Computed properties of Zn3BeN2O (P4/mmm)

Zn3BeN2O was modelled from Ca3BeN2O (P4/mmm; itself a constructed crystal) by replacing Ca by Zn.

How was it computed?
We optimised the atoms and lattice with plane-wave r2SCAN in our DFT code, keeping the symmetry. For comparison we relaxed it with PBEsol (VASP) and the machine-learned potential SevenNet-0.

Computing times, on virtual CPUs of a shared AMD EPYC server
Method | k-points | One run
r2SCAN (our DFT code) | 12×12×5 | 27 s on 1 CPU
r2SCAN (VASP) | 12×12×5 | not given
PBEsol (VASP) | 12×12×5 | not given
SCAN (VASP) | 12×12×5 | not given
MS1 (VASP) | 12×12×5 | not given
HSE06 (our DFT code) | 11×11×5 | 41 s on 4 CPUs
SevenNet-0 | n/a | under 1 s on 1 CPU
One run is the wall time to compute the 7-atom cell from scratch, at fixed geometry with those k-points, plus any analysis of its bands, orbitals and charges, which differs between methods.

A machine-learned potential finds that this structure, once disturbed, distorts and gains at least 88 meV per atom. The density of states is a broadened average over interpolated bands, and can be 20% or more from the value at the Fermi level itself.

Where are the atoms?
data_Zn3BeN2O
_symmetry_space_group_name_H-M 'P4/mmm'
_symmetry_Int_Tables_number 123
_cell_length_a 3.074
_cell_length_b 3.074
_cell_length_c 7.495
_cell_angle_alpha 90
_cell_angle_beta 90
_cell_angle_gamma 90
loop_
_atom_site_label
_atom_site_fract_x
_atom_site_fract_y
_atom_site_fract_z
Be1 0 0 0.5
N1 0 0 0.2953
O1 0.5 0.5 0
Zn1 0 0 0
Zn2 0.5 0.5 0.2709

What is known of its stability?
At 0 K, PBEsol finds no imaginary vibration at the zone centre, though SevenNet-0 finds it unstable, with imaginary vibration in a supercell of 28 atoms (down to 58i cm⁻¹).

What does the calculation predict?
Property | r2SCAN | PBEsol | SevenNet-0
Formation energy (eV/atom) | −0.511 | −0.434 | −0.470
Volume per atom (Å³) | 10.11 | 10.08 | 10.26
Bulk modulus (GPa) | n/a | n/a | 148
Density of states at E_F (states/eV per atom) | 0.04 | 0.07 | n/a
Highest phonon at Γ (cm⁻¹) | n/a | 1235 | 1162

It has no band gap in r2SCAN, and the states at the Fermi level are mainly N p.